Relaxed crystal structures

Li2MgPt3O8 (R-3m), relaxed in r2SCAN:
{"group": "R-3m", "cell": {"a": 6.116, "c": 14.599}, "sites": [["Li", "6c", 0, 0, 0.3902], ["Mg", "3a", 0, 0, 0], ["Pt", "9d", 0.5, 0, 0.5], ["O", "6c", 0, 0, 0.2352], ["O", "18h", 0.1514, 0.8486, 0.0899]]}

Li7MgN3 (R-3m), relaxed in r2SCAN:
{"group": "R-3m", "cell": {"a": 3.521, "c": 54.977}, "sites": [["N", "6c", 0, 0, 0.1938], ["N", "6c", 0, 0, 0.5809], ["N", "6c", 0, 0, 0.3049], ["Mg", "6c", 0, 0, 0.5375], ["Li", "6c", 0, 0, 0.2299], ["Li", "6c", 0, 0, 0.0864], ["Li", "6c", 0, 0, 0.268], ["Li", "6c", 0, 0, 0.6183], ["Li", "6c", 0, 0, 0.0285], ["Li", "6c", 0, 0, 0.6578], ["Li", "6c", 0, 0, 0.1565]]}

Li7MgN3 (Amm2), relaxed in r2SCAN:
{"group": "Amm2", "cell": {"a": 3.855, "b": 11.015, "c": 6.237}, "sites": [["N", "2a", 0, 0, 0.02], ["Mg", "2a", 0, 0, 0.3598], ["N", "4d", 0, 0.1746, 0.4651], ["Li", "4d", 0, 0.127, 0.7792], ["Li", "4d", 0, 0.1774, 0.1387], ["Li", "2b", 0.5, 0, 0.0009], ["Li", "4e", 0.5, 0.1858, 0.4659]]}
